Relaxed surfaces of PtTe13Ca2La12 (R-3)

Miller indices refer to the conventional cell with roughly a = 12.0 Å, c = 22.2 Å. A slab's termination, or an adsorbate's site, needn't be the most stable one. Unless it was free, the lattice is the bulk crystal's, which may come from another functional.

A (3-1-24) slab (6 Ca, 36 La, 3 Pt and 39 Te atoms), relaxed in RPBE:
84
Lattice="10.3131 0 0 -4.1345 28.8835 0 0 0 22.6886" pbc="T T F"
Te 5.165 5.147 7.822
Te 3.084 9.337 7.838
Te 7.191 0.991 7.911
Te 1.016 3.082 7.872
Te -1.014 7.244 7.941
Te 7.179 11.371 7.866
Te 1.084 13.522 7.933
Te 5.127 15.46 7.897
Te -1.092 17.572 7.942
Te -1.004 27.843 7.914
Te -3.036 21.636 8.015
Te 1.035 23.743 7.953
Te 5.103 25.675 7.964
La 8.237 4.106 8.242
La 6.161 8.233 8.227
La -0.016 10.386 8.237
Ca 4.107 12.407 8.181
La 5.992 18.615 8.244
La 4.02 22.358 8.22
Ca 2.084 26.799 8.208
La 4.101 2.098 8.298
La 2.112 6.179 8.252
La -2.048 14.465 8.282
La 2.145 16.849 8.278
La 0.207 20.561 8.253
La -2.083 24.768 8.286
Pt 3.088 19.604 8.419
La 6.179 28.85 8.621
La 5.141 5.174 11.239
Pt 0 0 11.344
La 7.378 1.013 11.345
La 0.989 2.954 11.308
Te 8.26 4.212 11.327
Ca -1.021 7.225 11.303
Te 6.273 8.247 11.323
La 3.118 9.262 11.294
Te -0.015 10.246 11.328
La 7.239 11.388 11.314
Te 4.104 12.402 11.25
La 0.959 13.398 11.33
Te -2.067 14.442 11.344
Te 4.188 22.739 11.334
Te 1.981 26.835 11.262
La -1.199 27.87 11.344
Te 4.198 2.049 11.427
Te 1.991 6.145 11.355
La 5.219 15.485 11.358
Te 2.074 16.482 11.438
La -1.06 17.495 11.374
Te 6.194 18.637 11.361
La 3.061 19.622 11.395
Te -0.094 20.636 11.366
Ca 7.2 21.659 11.386
La 1.038 23.71 11.45
Te -2.082 24.672 11.361
La 5.189 25.929 11.381
La -0.001 0.034 14.068
Pt 3.09 9.28 14.27
La 8.261 4.115 14.403
La 5.971 8.322 14.436
La 0.187 10.268 14.445
La 4.033 12.035 14.41
La 8.226 14.418 14.406
La 4.066 22.704 14.436
La -2.059 24.778 14.447
La 2.078 26.786 14.391
Ca 4.095 2.085 14.48
La 2.159 6.526 14.469
Ca 2.071 16.476 14.507
La 6.195 18.497 14.451
La 0.017 20.65 14.461
Te 1.075 3.208 14.724
Te 5.144 5.141 14.736
Te 9.215 7.248 14.674
Te 7.27 11.312 14.747
Te 7.192 21.639 14.748
Te 7.183 1.04 14.775
Te 1.052 13.424 14.792
Te 5.094 15.362 14.756
Te -1.001 17.513 14.823
Te 5.162 25.802 14.816
Te -1.012 27.892 14.777
Te 3.094 19.546 14.851
Te 1.014 23.737 14.867

A (3-1-24) slab with H added as an adsorbate (6 Ca, 1 H, 36 La, 3 Pt and 39 Te atoms), relaxed in RPBE with the first 55 atoms held:
85
Lattice="10.3131 0 0 -4.1345 28.8835 0 0 0 22.6886" pbc="T T F"
Te 1.016 3.082 6.622
Te 5.165 5.147 6.572
Te 3.084 9.337 6.588
Te 7.179 11.371 6.616
Te 5.127 15.46 6.647
Te 7.191 0.991 6.661
Te -1.014 7.244 6.691
Te 1.084 13.522 6.683
Te -1.092 17.572 6.692
Te 1.035 23.743 6.703
Te 5.103 25.675 6.714
Te -1.004 27.843 6.664
Te -3.036 21.636 6.765
Ca 4.107 12.407 6.931
La 4.101 2.098 7.048
La 8.237 4.106 6.992
La 2.112 6.179 7.002
La 6.161 8.233 6.977
La -0.016 10.386 6.987
La -2.048 14.465 7.032
La 2.145 16.849 7.028
La 5.992 18.615 6.994
La 0.207 20.561 7.003
La 4.02 22.358 6.97
La -2.083 24.768 7.036
Ca 2.084 26.799 6.958
Pt 3.088 19.604 7.169
La 6.179 28.85 7.371
La 5.141 5.174 9.989
Te 4.104 12.402 10
Te 1.981 26.835 10.012
Pt 0 0 10.094
La 7.378 1.013 10.095
La 0.989 2.954 10.058
Te 8.26 4.212 10.077
Te 1.991 6.145 10.105
Ca -1.021 7.225 10.053
Te 6.273 8.247 10.073
Te -0.015 10.246 10.078
La 7.239 11.388 10.064
La 0.959 13.398 10.08
Te -2.067 14.442 10.094
La 5.219 15.485 10.108
La -1.06 17.495 10.124
Te 6.194 18.637 10.111
La 3.061 19.622 10.145
Te -0.094 20.636 10.116
Ca 7.2 21.659 10.136
Te 4.188 22.739 10.084
Te -2.082 24.672 10.111
La 5.189 25.929 10.131
La -1.199 27.87 10.094
Te 4.198 2.049 10.177
Te 2.074 16.482 10.188
La 1.038 23.71 10.2
La 3.121 9.265 10.107
La 10.297 0.012 12.816
La 8.212 4.1 13.149
Pt 3.142 9.304 13.091
La 4.092 12.116 13.144
La 2.067 26.779 13.14
Ca 4.08 2.076 13.23
La 2.06 6.404 13.235
La 5.889 8.355 13.179
La 0.225 10.203 13.222
La 8.246 14.428 13.158
La 6.207 18.514 13.202
La 0.023 20.652 13.212
La 4.062 22.699 13.187
La -2.061 24.779 13.197
Ca 2.081 16.466 13.256
Te 9.139 7.219 13.382
Te 7.165 1.025 13.527
Te 1.039 3.172 13.477
Te 5.101 5.143 13.49
Te 7.309 11.316 13.495
Te 1.062 13.397 13.538
Te 5.12 15.397 13.521
Te 7.196 21.647 13.499
Te -1.021 27.892 13.528
Te -0.987 17.516 13.569
Te 3.098 19.541 13.598
Te 1.011 23.734 13.618
Te 5.155 25.79 13.561
H 1.888 8.664 14.231

A (3-1-24) slab with H added as an adsorbate (6 Ca, 1 H, 36 La, 3 Pt and 39 Te atoms), relaxed in RPBE with the first 55 atoms held:
85
Lattice="10.3131 0 0 -4.1345 28.8835 0 0 0 22.6886" pbc="T T F"
Te 1.016 3.082 6.622
Te 5.165 5.147 6.572
Te 3.084 9.337 6.588
Te 7.179 11.371 6.616
Te 5.127 15.46 6.647
Te 7.191 0.991 6.661
Te -1.014 7.244 6.691
Te 1.084 13.522 6.683
Te -1.092 17.572 6.692
Te 1.035 23.743 6.703
Te 5.103 25.675 6.714
Te -1.004 27.843 6.664
Te -3.036 21.636 6.765
Ca 4.107 12.407 6.931
La 4.101 2.098 7.048
La 8.237 4.106 6.992
La 2.112 6.179 7.002
La 6.161 8.233 6.977
La -0.016 10.386 6.987
La -2.048 14.465 7.032
La 2.145 16.849 7.028
La 5.992 18.615 6.994
La 0.207 20.561 7.003
La 4.02 22.358 6.97
La -2.083 24.768 7.036
Ca 2.084 26.799 6.958
Pt 3.088 19.604 7.169
La 6.179 28.85 7.371
La 5.141 5.174 9.989
Te 4.104 12.402 10
Te 1.981 26.835 10.012
Pt 0 0 10.094
La 7.378 1.013 10.095
La 0.989 2.954 10.058
Te 8.26 4.212 10.077
Te 1.991 6.145 10.105
Ca -1.021 7.225 10.053
Te 6.273 8.247 10.073
Te -0.015 10.246 10.078
La 7.239 11.388 10.064
La 0.959 13.398 10.08
Te -2.067 14.442 10.094
La 5.219 15.485 10.108
La -1.06 17.495 10.124
Te 6.194 18.637 10.111
La 3.061 19.622 10.145
Te -0.094 20.636 10.116
Ca 7.2 21.659 10.136
Te 4.188 22.739 10.084
Te -2.082 24.672 10.111
La 5.189 25.929 10.131
La -1.199 27.87 10.094
Te 4.198 2.049 10.177
Te 2.074 16.482 10.188
La 1.038 23.71 10.2
La 3.12 9.263 10.05
H 1.383 0.699 11.077
La 10.306 0.035 12.952
Pt 3.089 9.284 13.026
La 2.083 26.791 13.145
Ca 4.076 2.08 13.239
La 8.251 4.119 13.154
La 2.151 6.527 13.222
La 5.96 8.325 13.185
La 0.197 10.268 13.197
La 4.041 12.045 13.161
La 8.228 14.415 13.157
La 6.198 18.499 13.202
La 0.017 20.651 13.211
La 4.067 22.708 13.188
La -2.057 24.78 13.198
Ca 2.074 16.476 13.257
Te 9.209 7.252 13.415
Te 7.168 1.048 13.538
Te 1.06 3.23 13.516
Te 5.135 5.139 13.483
Te 7.276 11.31 13.497
Te 1.052 13.425 13.544
Te 5.096 15.365 13.507
Te 7.193 21.64 13.496
Te -0.999 17.512 13.57
Te 3.096 19.547 13.601
Te 1.015 23.737 13.615
Te 5.162 25.795 13.578
Te -1.004 27.879 13.576
